Relaxed surfaces of VNb2C2 (C2/c)

Miller indices refer to the conventional cell with roughly a = 5.3 Å, b = 9.3 Å, c = 5.3 Å, beta = 109.0°. A slab's termination, or an adsorbate's site, needn't be the most stable one. Unless it was free, the lattice is the bulk crystal's, which may come from another functional.

A (10-1) slab (16 C, 16 Nb and 8 V atoms), relaxed in RPBE:
40
Lattice="6.1858 0 0 0 9.4274 0 0 0 21.3713" pbc="T T F"
C 5.395 5.46 7.299
C 2.302 8.681 7.299
C 2.342 5.477 7.39
C 5.435 8.664 7.39
Nb 3.878 0.65 7.538
Nb 0.785 4.063 7.538
V 0.765 0.484 7.637
V 3.858 4.23 7.637
Nb 0.775 7.05 7.597
Nb 3.868 7.091 7.597
C 0.75 0.749 9.562
C 3.892 0.758 9.648
Nb 2.321 2.347 9.623
Nb 5.414 2.367 9.623
C 0.799 3.956 9.648
C 3.843 3.965 9.562
Nb 5.422 5.461 9.634
Nb 2.329 8.68 9.634
V 2.312 5.348 9.655
V 5.405 8.794 9.655
V 3.875 0.634 11.717
Nb 0.765 0.747 11.737
Nb 3.858 3.966 11.737
V 0.782 4.08 11.717
C 2.295 5.471 11.723
Nb 0.772 7.081 11.748
Nb 3.865 7.06 11.748
C 5.388 8.67 11.723
C 5.436 5.463 11.809
C 2.343 8.678 11.809
V 5.422 5.198 13.734
V 2.329 8.943 13.734
Nb 5.412 2.336 13.775
Nb 2.319 2.378 13.775
Nb 2.309 5.364 13.833
Nb 5.402 8.777 13.833
C 3.845 0.763 13.981
C 0.752 3.95 13.981
C 0.792 0.746 14.072
C 3.885 3.967 14.072

A (10-1) slab with O added as an adsorbate (16 C, 16 Nb, 1 O and 8 V atoms), relaxed in RPBE with the first 20 atoms held:
41
Lattice="6.1858 0 0 0 9.4274 0 0 0 21.3713" pbc="T T F"
C 5.395 5.46 6.049
C 2.302 8.681 6.049
C 2.342 5.477 6.14
C 5.435 8.664 6.14
Nb 3.878 0.65 6.288
Nb 0.785 4.063 6.288
Nb 0.775 7.05 6.347
Nb 3.868 7.091 6.347
V 0.765 0.484 6.387
V 3.858 4.23 6.387
C 0.75 0.749 8.312
C 3.843 3.965 8.312
C 3.892 0.758 8.398
Nb 2.321 2.347 8.373
Nb 5.414 2.367 8.373
C 0.799 3.956 8.398
V 2.312 5.348 8.405
Nb 5.422 5.461 8.384
Nb 2.329 8.68 8.384
V 5.405 8.794 8.405
Nb 0.772 7.072 10.449
V 3.874 0.64 10.459
Nb 0.768 0.733 10.49
Nb 3.862 3.961 10.477
V 0.784 4.082 10.475
C 2.3 5.465 10.471
Nb 3.865 7.059 10.524
C 5.388 8.666 10.466
C 5.437 5.456 10.566
C 2.342 8.676 10.563
Nb 5.431 2.328 12.498
Nb 2.307 2.37 12.504
V 5.402 5.227 12.507
V 2.365 8.891 12.502
Nb 2.361 5.393 12.573
Nb 5.357 8.737 12.567
C 3.85 0.773 12.684
C 0.745 3.973 12.718
C 0.812 0.702 12.81
C 3.886 3.939 12.789
O 3.848 7.082 12.765

A (10-1) slab with O added as an adsorbate (16 C, 16 Nb, 1 O and 8 V atoms), relaxed in RPBE with the first 20 atoms held:
41
Lattice="6.1858 0 0 0 9.4274 0 0 0 21.3713" pbc="T T F"
C 5.395 5.46 6.049
C 2.302 8.681 6.049
C 2.342 5.477 6.14
C 5.435 8.664 6.14
Nb 3.878 0.65 6.288
Nb 0.785 4.063 6.288
Nb 0.775 7.05 6.347
Nb 3.868 7.091 6.347
V 0.765 0.484 6.387
V 3.858 4.23 6.387
C 0.75 0.749 8.312
C 3.843 3.965 8.312
C 3.892 0.758 8.398
Nb 2.321 2.347 8.373
Nb 5.414 2.367 8.373
C 0.799 3.956 8.398
V 2.312 5.348 8.405
Nb 5.422 5.461 8.384
Nb 2.329 8.68 8.384
V 5.405 8.794 8.405
V 3.891 0.621 10.472
Nb 0.748 0.73 10.488
Nb 3.876 3.993 10.491
V 0.764 4.1 10.478
C 2.295 5.475 10.476
Nb 0.787 7.083 10.474
Nb 3.85 7.068 10.48
C 2.343 8.685 10.541
C 5.388 8.657 10.496
C 5.436 5.484 10.589
Nb 5.411 2.337 12.467
Nb 2.319 2.368 12.491
V 2.335 8.955 12.454
Nb 2.305 5.345 12.581
V 5.418 5.366 12.603
C 3.861 0.746 12.699
C 0.744 3.973 12.695
Nb 5.411 8.612 12.664
C 0.782 0.73 12.795
C 3.888 3.988 12.796
O 5.438 6.872 13.682
